Relaxed structures from a DFT study of these cases:
- pseudomorphic Ni on bare θ-TaN(0001), ending in Ta
- Ni (Fm-3m)

They can include metastable forms and reference structures, such as a clean host or a free molecule. Learned potentials proposed many of the starting structures, and made any amorphous part.

Whole layers (N3NiTa4, net moment 0.7 μB), relaxed in r2SCAN+rVV10 with the first 3 atoms held:
8
Lattice="2.5375 -1.465 0 0 2.93 0 0 0 30.6" pbc="T T F"
Ta 0 0 2
N 0.846 1.465 3.44
Ta 0 0 4.88
N 0.846 1.465 6.325
Ta 0 0 7.767
N 0.846 1.465 9.187
Ta 2.537 -1.465 10.665
Ni 1.691 0 12.575

Whole layers (N3NiTa4, net moment 0.3 μB), relaxed in r2SCAN+rVV10 with the first 3 atoms held:
8
Lattice="2.5375 -1.465 0 0 2.93 0 0 0 30.6" pbc="T T F"
Ta 0 0 2
N 0.846 1.465 3.44
Ta 0 0 4.88
N 0.846 1.465 6.316
Ta 0 0 7.767
N 0.846 1.465 9.174
Ta 0 0 10.668
Ni 0.846 1.465 12.536

Whole layers (N3NiTa4), relaxed in PBEsol with the first 3 atoms held:
8
Lattice="2.5375 -1.465 0 0 2.93 0 0 0 30.6" pbc="T T F"
Ta 0 0 2
N 0.846 1.465 3.44
Ta 0 0 4.88
N 0.846 1.465 6.31
Ta 0 0 7.755
N 0.846 1.465 9.155
Ta 0 0 10.643
Ni 0.846 1.465 12.499

Whole layers (N3NiTa4), relaxed in rev-vdW-DF2 with the first 3 atoms held:
8
Lattice="2.5375 -1.465 0 0 2.93 0 0 0 30.6" pbc="T T F"
Ta 0 0 2
N 0.846 1.465 3.44
Ta 0 0 4.88
N 0.846 1.465 6.323
Ta 0 0 7.779
N 0.846 1.465 9.194
Ta 0 0 10.693
Ni 0.846 1.465 12.579

Whole layers (N3NiTa4), relaxed in RPBE with the first 3 atoms held:
8
Lattice="2.5375 -1.465 0 0 2.93 0 0 0 30.6" pbc="T T F"
Ta 0 0 2
N 0.846 1.465 3.44
Ta 0 0 4.88
N 0.846 1.465 6.339
Ta 0 0 7.81
N 0.846 1.465 9.243
Ta 0 0 10.754
Ni 0.846 1.465 12.69

Whole layers (N3Ni2Ta4, net moment 1.1 μB), relaxed in r2SCAN+rVV10 with the first 3 atoms held:
9
Lattice="2.5375 -1.465 0 0 2.93 0 0 0 30.6" pbc="T T F"
Ta 0 0 2
N 0.846 1.465 3.44
Ta 0 0 4.88
N 0.846 1.465 6.317
Ta 0 0 7.767
N 0.846 1.465 9.175
Ta 0 0 10.655
Ni 0.846 1.465 12.642
Ni 1.691 0 14.38

Whole layers (N3Ni2Ta4, net moment 1.1 μB), relaxed in r2SCAN+rVV10 with the first 3 atoms held:
9
Lattice="2.5375 -1.465 0 0 2.93 0 0 0 30.6" pbc="T T F"
Ta 0 0 2
N 0.846 1.465 3.44
Ta 0 0 4.88
N 0.846 1.465 6.317
Ta 0 0 7.768
N 0.846 1.465 9.173
Ta 0 0 10.654
Ni 0.846 1.465 12.616
Ni 0 2.929 14.334

Whole layers (N3Ni2Ta4, net moment 2 μB), relaxed in r2SCAN+rVV10 with the first 3 atoms held:
9
Lattice="2.5375 -1.465 0 0 2.93 0 0 0 30.6" pbc="T T F"
Ta 0 0 2
N 0.846 1.465 3.44
Ta 0 0 4.88
N 0.846 1.465 6.324
Ta 0 0.001 7.768
N 0.846 1.466 9.187
Ta 0 0.001 10.655
Ni 1.692 0.001 12.7
Ni 0.846 1.466 14.434

Whole layers (N3Ni2Ta4, net moment 2 μB), relaxed in r2SCAN+rVV10 with the first 3 atoms held:
9
Lattice="2.5375 -1.465 0 0 2.93 0 0 0 30.6" pbc="T T F"
Ta 0 0 2
N 0.846 1.465 3.44
Ta 0 0 4.88
N 0.846 1.465 6.325
Ta 0 0 7.768
N 0.846 1.464 9.186
Ta 0 2.93 10.655
Ni 1.694 -0.003 12.671
Ni 0.003 2.925 14.387

Whole layers (N3Ni2Ta4, net moment 1.1 μB), relaxed in PBEsol with the first 3 atoms held:
9
Lattice="2.5375 -1.465 0 0 2.93 0 0 0 30.6" pbc="T T F"
Ta 0 0 2
N 0.846 1.465 3.44
Ta 0 0 4.88
N 0.846 1.465 6.311
Ta 0 0 7.756
N 0.846 1.465 9.153
Ta 0 0 10.631
Ni 0.846 1.465 12.568
Ni 0 0 14.266

Whole layers (N3Ni2Ta4, net moment 1 μB), relaxed in rev-vdW-DF2 with the first 3 atoms held:
9
Lattice="2.5375 -1.465 0 0 2.93 0 0 0 30.6" pbc="T T F"
Ta 0 0 2
N 0.846 1.465 3.44
Ta 0 0 4.88
N 0.846 1.465 6.323
Ta 0 0 7.781
N 0.846 1.465 9.191
Ta 0 0 10.681
Ni 0.846 1.465 12.644
Ni 0 0 14.393

Whole layers (N3Ni2Ta4, net moment 1.1 μB), relaxed in RPBE with the first 3 atoms held:
9
Lattice="2.5375 -1.465 0 0 2.93 0 0 0 30.6" pbc="T T F"
Ta 0 0 2
N 0.846 1.465 3.44
Ta 0 0 4.88
N 0.846 1.465 6.339
Ta 0 0 7.812
N 0.846 1.465 9.24
Ta 0 0 10.742
Ni 0.846 1.465 12.762
Ni 0 0 14.596

Whole layers (N3Ni3Ta4, net moment 2.1 μB), relaxed in r2SCAN+rVV10 with the first 3 atoms held:
10
Lattice="2.5375 -1.465 0 0 2.93 0 0 0 30.6" pbc="T T F"
Ta 0 0 2
N 0.846 1.465 3.44
Ta 0 0 4.88
N 0.846 1.465 6.317
Ta 0 0 7.767
N 0.846 1.465 9.173
Ta 0 0 10.655
Ni 0.846 1.465 12.624
Ni 0 0 14.388
Ni 1.692 0 16.09

Whole layers (N3Ni3Ta4, net moment 1.9 μB), relaxed in r2SCAN+rVV10 with the first 3 atoms held:
10
Lattice="2.5375 -1.465 0 0 2.93 0 0 0 30.6" pbc="T T F"
Ta 0 0 2
N 0.846 1.465 3.44
Ta 0 0 4.88
N 0.846 1.465 6.317
Ta 0 0 7.767
N 0.846 1.465 9.173
Ta 0 0.001 10.656
Ni 0.85 1.473 12.617
Ni 2.532 1.456 14.357
Ni 0.856 1.484 15.967

Whole layers (N3Ni3Ta4, net moment 2.1 μB), relaxed in r2SCAN+rVV10 with the first 3 atoms held:
10
Lattice="2.5375 -1.465 0 0 2.93 0 0 0 30.6" pbc="T T F"
Ta 0 0 2
N 0.846 1.465 3.44
Ta 0 0 4.88
N 0.846 1.465 6.317
Ta 0 0 7.767
N 0.846 1.465 9.174
Ta 0 0 10.655
Ni 0.847 1.465 12.648
Ni 1.692 0 14.444
Ni 0.002 0 16.145

Whole layers (N3Ni3Ta4, net moment 2 μB), relaxed in r2SCAN+rVV10 with the first 3 atoms held:
10
Lattice="2.5375 -1.465 0 0 2.93 0 0 0 30.6" pbc="T T F"
Ta 0 0 2
N 0.846 1.465 3.44
Ta 0 0 4.88
N 0.846 1.465 6.317
Ta 0 0 7.767
N 0.846 1.465 9.175
Ta 0 0 10.655
Ni 0.837 1.48 12.642
Ni 1.726 -0.056 14.42
Ni 0.874 1.424 16.019

Whole layers (N3Ni3Ta4, net moment 2 μB), relaxed in r2SCAN+rVV10 with the first 3 atoms held:
10
Lattice="2.5375 -1.465 0 0 2.93 0 0 0 30.6" pbc="T T F"
Ta 0 0 2
N 0.846 1.465 3.44
Ta 0 0 4.88
N 0.846 1.465 6.317
Ta 0 0 7.767
N 0.846 1.465 9.175
Ta 0 0 10.655
Ni 0.837 1.451 12.643
Ni 1.724 0.058 14.421
Ni 0.87 1.509 16.02

Whole layers (N3Ni3Ta4, net moment 2.4 μB), relaxed in r2SCAN+rVV10 with the first 3 atoms held:
10
Lattice="2.5375 -1.465 0 0 2.93 0 0 0 30.6" pbc="T T F"
Ta 0 0 2
N 0.846 1.465 3.44
Ta 0 0 4.88
N 0.846 1.465 6.327
Ta 0.001 0 7.768
N 0.846 1.465 9.187
Ta 0.001 0 10.656
Ni 1.689 0.002 12.647
Ni 0.009 2.911 14.386
Ni 1.692 -0.003 15.988

Whole layers (N3Ni3Ta4, net moment 2.6 μB), relaxed in r2SCAN+rVV10 with the first 3 atoms held:
10
Lattice="2.5375 -1.465 0 0 2.93 0 0 0 30.6" pbc="T T F"
Ta 0 0 2
N 0.846 1.465 3.44
Ta 0 0 4.88
N 0.846 1.465 6.326
Ta 0 0 7.768
N 0.846 1.465 9.185
Ta 0 0 10.655
Ni 1.693 0.001 12.658
Ni 0.001 0.003 14.411
Ni 0.847 1.467 16.097

Whole layers (N3Ni3Ta4, net moment 2.6 μB), relaxed in r2SCAN+rVV10 with the first 3 atoms held:
10
Lattice="2.5375 -1.465 0 0 2.93 0 0 0 30.6" pbc="T T F"
Ta 0 0 2
N 0.846 1.465 3.44
Ta 0 0 4.88
N 0.846 1.465 6.326
Ta 2.537 1.465 7.768
N 0.846 1.465 9.186
Ta 0.008 -0.001 10.657
Ni 1.61 -0.002 12.674
Ni 0.875 1.463 14.449
Ni 1.71 -0.002 16.039

Whole layers (N3Ni3Ta4, net moment 2.7 μB), relaxed in r2SCAN+rVV10 with the first 3 atoms held:
10
Lattice="2.5375 -1.465 0 0 2.93 0 0 0 30.6" pbc="T T F"
Ta 0 0 2
N 0.846 1.465 3.44
Ta 0 0 4.88
N 0.846 1.465 6.325
Ta 0 0 7.768
N 0.846 1.465 9.186
Ta 2.537 1.464 10.655
Ni 1.69 -0.002 12.685
Ni 0.846 1.465 14.479
Ni 0 0.001 16.165

Whole layers (N3Ni3Ta4, net moment 2.6 μB), relaxed in r2SCAN+rVV10 with the first 3 atoms held:
10
Lattice="2.5375 -1.465 0 0 2.93 0 0 0 30.6" pbc="T T F"
Ta 0 0 2
N 0.846 1.465 3.44
Ta 0 0 4.88
N 0.846 1.465 6.317
Ta 0 0 7.767
N 0.846 1.465 9.173
Ta 0.001 0.001 10.656
Ni 0.85 1.473 12.618
Ni 2.533 1.458 14.357
Ni 0.859 1.488 15.968

Whole layers (N3Ni3Ta4, net moment 1.6 μB), relaxed in PBEsol with the first 3 atoms held:
10
Lattice="2.5375 -1.465 0 0 2.93 0 0 0 30.6" pbc="T T F"
Ta 0 0 2
N 0.846 1.465 3.44
Ta 0 0 4.88
N 0.846 1.465 6.312
Ta 0 0 7.756
N 0.846 1.465 9.155
Ta 0 0 10.632
Ni 0.846 1.465 12.568
Ni 0 0 14.285
Ni 0.846 1.465 15.898

Whole layers (N3Ni3Ta4, net moment 1.5 μB), relaxed in rev-vdW-DF2 with the first 3 atoms held:
10
Lattice="2.5375 -1.465 0 0 2.93 0 0 0 30.6" pbc="T T F"
Ta 0 0 2
N 0.846 1.465 3.44
Ta 0 0 4.88
N 0.846 1.465 6.323
Ta 0 0 7.78
N 0.846 1.465 9.192
Ta 0 0 10.681
Ni 0.846 1.465 12.644
Ni 0 0 14.41
Ni 0.845 1.464 16.066

Whole layers (N3Ni3Ta4, net moment 1.7 μB), relaxed in RPBE with the first 3 atoms held:
10
Lattice="2.5375 -1.465 0 0 2.93 0 0 0 30.6" pbc="T T F"
Ta 0 0 2
N 0.846 1.465 3.44
Ta 0 0 4.88
N 0.846 1.465 6.34
Ta 0 0.001 7.812
N 0.846 1.466 9.241
Ta 0 0 10.743
Ni 0.846 1.465 12.765
Ni 0 0 14.633
Ni 0.846 1.465 16.36
